Relaxed structures: P21/c LaVO4(010) on Fm-3m LuN(100)

2 cells of LaVO4(010) on 8 of LuN(100), with [100] along [011]; the film is strained by +0.0% and −2.2% in the plane and +1.1% along its normal. The learned potential PET-MAD placed the film on the substrate, for up to three pairs of terminations. DFT then relaxed up to 6 Å on each side of the interface, with the rest of the substrate held and the rest of the film rigid, and the same atoms of each slab alone.

The interface (20 La, 80 Lu, 80 N, 80 O and 20 V atoms), relaxed in r2SCAN+rVV10:
280
Lattice="-6.6692 0 0 -3.3346 -13.3384 0 0 0 53.76" pbc="T T F"
Lu -8.335 -11.671 6.525
Lu -5.001 -11.671 6.525
N -6.668 -10.003 6.525
N -3.334 -10.003 6.525
Lu -8.335 -8.336 6.525
Lu -5.001 -8.336 6.525
N -6.668 -6.669 6.525
N -3.334 -6.669 6.525
Lu -5.001 -5.002 6.525
Lu -1.666 -5.002 6.525
N -6.668 -3.334 6.525
N -3.334 -3.334 6.525
Lu -5.001 -1.667 6.525
Lu -1.666 -1.667 6.525
N -6.668 0.001 6.525
N -3.334 0.001 6.525
N -8.337 -11.669 8.806
N -5.002 -11.669 8.806
Lu -6.668 -10.005 8.825
Lu -3.333 -10.005 8.825
N -8.337 -8.334 8.806
N -5.002 -8.334 8.806
Lu -6.668 -6.67 8.825
Lu -3.333 -6.67 8.825
N -5.002 -5 8.806
N -1.667 -5 8.806
Lu -6.668 -3.336 8.825
Lu -3.333 -3.336 8.825
N -5.002 -1.665 8.806
N -1.667 -1.665 8.806
Lu -6.668 -0.001 8.825
Lu -3.333 -0.001 8.825
Lu -8.336 -11.671 11.166
Lu -5.002 -11.671 11.166
N -6.669 -10.004 11.166
N -3.335 -10.004 11.166
Lu -8.336 -8.336 11.166
Lu -5.002 -8.336 11.166
N -6.669 -6.669 11.166
N -3.335 -6.669 11.166
Lu -5.002 -5.002 11.166
Lu -1.667 -5.002 11.166
N -6.669 -3.335 11.166
N -3.335 -3.335 11.166
Lu -5.002 -1.667 11.166
Lu -1.667 -1.667 11.166
N -3.335 0 11.166
N 0 0 11.166
N -8.336 -11.671 13.524
N -5.002 -11.671 13.524
Lu -6.669 -10.004 13.524
Lu -3.335 -10.004 13.524
N -8.336 -8.336 13.524
N -5.002 -8.336 13.524
Lu -6.669 -6.669 13.524
Lu -3.335 -6.669 13.524
N -5.002 -5.002 13.524
N -1.667 -5.002 13.524
Lu -6.669 -3.335 13.524
Lu -3.335 -3.335 13.524
N -5.002 -1.667 13.524
N -1.667 -1.667 13.524
Lu -3.335 0 13.524
Lu 0 0 13.524
Lu -8.336 -11.671 15.882
Lu -5.002 -11.671 15.882
N -6.669 -10.004 15.882
N -3.335 -10.004 15.882
Lu -8.336 -8.336 15.882
Lu -5.002 -8.336 15.882
N -6.669 -6.669 15.882
N -3.335 -6.669 15.882
Lu -5.002 -5.002 15.882
Lu -1.667 -5.002 15.882
N -6.669 -3.335 15.882
N -3.335 -3.335 15.882
Lu -5.002 -1.667 15.882
Lu -1.667 -1.667 15.882
N -3.335 0 15.882
N 0 0 15.882
N -8.336 -11.671 18.24
N -5.002 -11.671 18.24
Lu -6.669 -10.004 18.24
Lu -3.335 -10.004 18.24
N -8.336 -8.336 18.24
N -5.002 -8.336 18.24
Lu -6.669 -6.669 18.24
Lu -3.335 -6.669 18.24
N -5.002 -5.002 18.24
N -1.667 -5.002 18.24
Lu -6.669 -3.335 18.24
Lu -3.335 -3.335 18.24
N -5.002 -1.667 18.24
N -1.667 -1.667 18.24
Lu -3.335 0 18.24
Lu 0 0 18.24
Lu -8.336 -11.671 20.598
Lu -5.002 -11.671 20.598
N -6.669 -10.004 20.598
N -3.335 -10.004 20.598
Lu -8.336 -8.336 20.598
Lu -5.002 -8.336 20.598
N -6.669 -6.669 20.598
N -3.335 -6.669 20.598
Lu -5.002 -5.002 20.598
Lu -1.667 -5.002 20.598
N -6.669 -3.335 20.598
N -3.335 -3.335 20.598
Lu -5.002 -1.667 20.598
Lu -1.667 -1.667 20.598
N -3.335 0 20.598
N 0 0 20.598
N -8.336 -11.671 22.956
N -5.002 -11.671 22.956
Lu -6.669 -10.004 22.956
Lu -3.335 -10.004 22.956
N -8.336 -8.336 22.956
N -5.002 -8.336 22.956
Lu -6.669 -6.669 22.956
Lu -3.335 -6.669 22.956
N -5.002 -5.002 22.956
N -1.667 -5.002 22.956
Lu -6.669 -3.335 22.956
Lu -3.335 -3.335 22.956
N -5.002 -1.667 22.956
N -1.667 -1.667 22.956
Lu -3.335 0 22.956
Lu 0 0 22.956
N -6.652 -13.325 25.333
N -3.34 -13.318 25.3
Lu -8.305 -11.682 25.338
Lu -4.987 -11.68 25.296
N -6.637 -10.023 25.321
N -3.333 -10.027 25.297
Lu -8.318 -8.319 25.274
Lu -4.997 -8.321 25.304
N -6.669 -6.651 25.29
N -3.342 -6.656 25.33
Lu -5.015 -5.007 25.293
Lu -1.697 -5.004 25.339
N -6.667 -3.355 25.307
N -3.365 -3.359 25.317
Lu -5 -1.671 25.3
Lu -1.688 -1.642 25.296
N -8.323 -8.337 27.522
N -4.991 -8.317 27.544
N -5.005 -1.666 27.529
Lu -3.248 -9.91 27.568
Lu -6.764 -3.234 27.6
N -1.697 -1.671 27.55
N -8.245 -11.627 27.688
Lu -6.623 -9.937 27.684
Lu -6.714 -6.723 27.666
Lu -3.303 -6.744 27.743
N -1.742 -4.984 27.664
Lu -3.351 -3.295 27.7
Lu -6.628 -0.059 27.689
N -5.103 -5.02 27.835
Lu -3.366 -0.092 27.752
N -4.912 -11.712 27.859
O -3.484 -10.185 29.698
O -6.546 -6.287 29.737
V -5.317 -4.761 29.724
O -3.378 -12.957 29.763
V -4.654 -11.416 29.778
O -6.145 -10.496 29.825
O -3.76 -3.972 29.786
O -6.501 -3.528 29.754
O -3.161 -6.88 30.076
O -3.631 -0.151 30.068
La -8.201 -11.406 30.401
La -1.743 -4.806 30.588
O -7.863 -8.913 30.662
O -2.136 -2.33 30.832
V -2.401 -7.922 31.264
V -3.502 -1.398 31.297
La -5.769 -7.619 31.496
O -4.515 -11.789 31.583
O -5.372 -5.208 31.565
La -0.463 -0.877 31.684
O -4.978 -2.101 31.784
O -3.627 -8.761 32.092
O -8.134 -6.91 32.289
O -2.867 -0.677 32.684
O -8.303 -11.268 32.828
O -2.879 -4.416 32.783
O -6.136 -9.421 33.207
O -0.705 -2.768 33.35
La -3.847 -10.675 33.704
La -5.171 -4.067 33.654
O -3.703 -13.258 33.91
V -7.067 -10.66 33.893
O -5.363 -6.729 33.851
V -1.794 -3.912 33.992
O -5.886 -11.76 34.388
O -7.373 -5.128 34.42
O -4.987 -1.761 34.658
O -3.311 -8.457 34.755
O -7.788 -9.961 35.237
La -7.744 -7.366 35.227
V -4.376 -7.204 35.165
O -2.786 -3.291 35.237
La -2.742 -0.697 35.227
V -6.043 -0.535 35.165
O -8.284 -12.674 35.619
O -3.282 -6.005 35.619
O -3.772 -10.822 36.34
O -5.44 -4.152 36.34
O -5.506 -7.59 36.4
O -0.505 -0.92 36.4
O -6.001 -12.412 37.122
O -7.668 -5.743 37.122
La -8.208 -11.044 37.513
O -8.159 -8.452 37.51
La -3.206 -4.375 37.513
O -3.157 -1.783 37.51
V -4.906 -11.211 37.571
V -6.573 -4.542 37.571
O -5.972 -9.984 38.02
O -0.97 -3.315 38.02
O -8.473 -13.313 38.395
O -3.471 -6.644 38.395
V -2.404 -7.873 38.838
V -4.071 -1.204 38.838
O -3.991 -11.786 38.899
La -5.705 -7.711 38.899
O -5.658 -5.116 38.899
La -0.703 -1.042 38.899
O -3.498 -9.073 39.288
O -5.165 -2.404 39.288
O -8.01 -10.92 40.013
O -3.008 -4.251 40.013
O -7.941 -7.487 40.07
O -2.939 -0.818 40.07
O -5.782 -9.335 40.793
O -0.78 -2.665 40.793
O -3.624 -13.293 41.179
La -3.576 -10.702 41.183
V -6.877 -10.533 41.245
O -5.291 -6.624 41.179
La -5.243 -4.033 41.183
V -1.875 -3.864 41.245
O -5.811 -11.763 41.689
O -7.478 -5.094 41.689
O -3.27 -8.412 42.035
O -4.938 -1.742 42.035
V -4.365 -7.212 42.485
V -6.032 -0.543 42.485
O -7.819 -9.973 42.557
La -7.742 -7.37 42.582
O -2.817 -3.304 42.557
La -2.74 -0.701 42.582
O -8.336 -12.639 42.973
O -3.334 -5.97 42.973
O -3.828 -10.662 43.691
O -5.491 -7.662 43.706
O -5.495 -3.993 43.691
O -0.489 -0.992 43.706
O -6.023 -12.36 44.372
O -7.69 -5.69 44.372
La -8.267 -11.005 44.844
O -8.14 -8.441 44.773
La -3.265 -4.336 44.844
O -3.138 -1.771 44.773
V -4.91 -11.217 44.919
V -6.577 -4.548 44.919
O -5.992 -10.057 45.598
O -0.99 -3.388 45.598
O -8.209 -13.159 46.007
O -3.833 -11.945 45.995
O -3.207 -6.49 46.007
O -5.5 -5.276 45.995
La -5.439 -7.758 46.115
La -0.437 -1.089 46.115
V -2.165 -7.839 46.237
V -3.832 -1.17 46.237
O -3.291 -9.026 46.667
O -4.958 -2.357 46.667
O -7.491 -7.604 47.258
O -2.489 -0.935 47.258

The strained slab of P21/c LaVO4(010) alone (20 La, 80 O and 20 V atoms), relaxed in r2SCAN+rVV10:
120
Lattice="-6.6692 0 0 -3.3346 -13.3384 0 0 0 32" pbc="T T F"
O -3.311 -10.928 6.952
O -4.978 -4.259 6.952
O -5.737 -12.39 7.59
O -7.402 -5.722 7.592
V -4.641 -11.163 7.992
V -6.307 -4.494 7.992
La -7.925 -11.091 8.087
La -2.923 -4.422 8.087
O -5.7 -9.826 8.226
O -8.008 -8.619 8.206
O -7.367 -3.158 8.225
O -3.006 -1.95 8.206
O -3.49 -6.712 8.557
O -5.157 -0.042 8.557
V -2.408 -7.859 9.271
La -5.77 -7.629 9.349
V -4.075 -1.19 9.271
La -0.768 -0.96 9.35
O -3.914 -11.736 9.446
O -5.58 -5.066 9.447
O -3.519 -8.979 9.862
O -5.186 -2.31 9.862
O -7.963 -10.981 10.498
O -8.002 -7.284 10.493
O -2.961 -4.312 10.498
O -2.999 -0.615 10.493
O -5.84 -9.26 11.237
O -0.838 -2.59 11.237
O -3.625 -13.3 11.634
La -3.54 -10.687 11.645
O -5.293 -6.631 11.634
La -5.206 -4.018 11.645
V -6.842 -10.524 11.726
V -1.84 -3.854 11.726
O -5.74 -11.72 12.179
O -7.406 -5.051 12.179
O -3.284 -8.431 12.571
O -4.951 -1.762 12.571
O -7.778 -9.944 13.03
La -7.734 -7.35 13.02
V -4.366 -7.188 12.958
O -2.776 -3.275 13.03
La -2.733 -0.681 13.02
V -6.034 -0.518 12.958
O -8.274 -12.658 13.412
O -3.272 -5.989 13.412
O -3.763 -10.806 14.133
O -5.43 -4.136 14.133
O -5.497 -7.574 14.193
O -0.495 -0.904 14.193
O -5.991 -12.396 14.915
O -7.659 -5.727 14.915
La -8.198 -11.028 15.306
O -8.149 -8.436 15.303
La -3.196 -4.359 15.306
O -3.147 -1.766 15.303
V -4.896 -11.195 15.364
V -6.564 -4.526 15.364
O -5.963 -9.968 15.813
O -0.961 -3.299 15.813
O -8.464 -13.297 16.187
O -3.462 -6.628 16.187
V -2.394 -7.857 16.631
V -4.062 -1.188 16.631
O -3.981 -11.769 16.691
La -5.696 -7.695 16.691
O -5.648 -5.1 16.691
La -0.694 -1.026 16.691
O -3.489 -9.057 17.081
O -5.156 -2.388 17.081
O -8 -10.904 17.805
O -2.998 -4.235 17.805
O -7.931 -7.471 17.863
O -2.929 -0.802 17.863
O -5.772 -9.319 18.585
O -0.77 -2.649 18.585
O -3.614 -13.277 18.971
La -3.567 -10.686 18.975
V -6.867 -10.517 19.038
O -5.281 -6.608 18.971
La -5.234 -4.017 18.975
V -1.865 -3.848 19.038
O -5.801 -11.747 19.481
O -7.469 -5.077 19.481
O -3.261 -8.396 19.828
O -4.928 -1.726 19.828
O -7.81 -9.957 20.349
V -4.355 -7.196 20.277
O -2.808 -3.288 20.349
V -6.023 -0.526 20.277
La -7.732 -7.354 20.375
La -2.73 -0.684 20.375
O -8.326 -12.623 20.766
O -3.325 -5.954 20.766
O -3.818 -10.646 21.484
O -5.481 -7.645 21.499
O -5.486 -3.977 21.484
O -0.479 -0.976 21.499
O -6.013 -12.344 22.164
O -7.68 -5.674 22.164
La -8.258 -10.989 22.636
O -8.13 -8.425 22.566
La -3.256 -4.32 22.636
O -3.128 -1.755 22.566
V -4.9 -11.201 22.711
V -6.568 -4.531 22.711
O -5.983 -10.041 23.39
O -0.981 -3.372 23.39
O -8.199 -13.143 23.8
O -3.823 -11.929 23.788
O -3.197 -6.474 23.8
O -5.49 -5.259 23.788
La -5.429 -7.742 23.908
La -0.427 -1.073 23.908
V -2.155 -7.823 24.029
V -3.823 -1.154 24.029
O -3.281 -9.01 24.459
O -4.948 -2.34 24.459
O -7.481 -7.588 25.051
O -2.48 -0.919 25.051
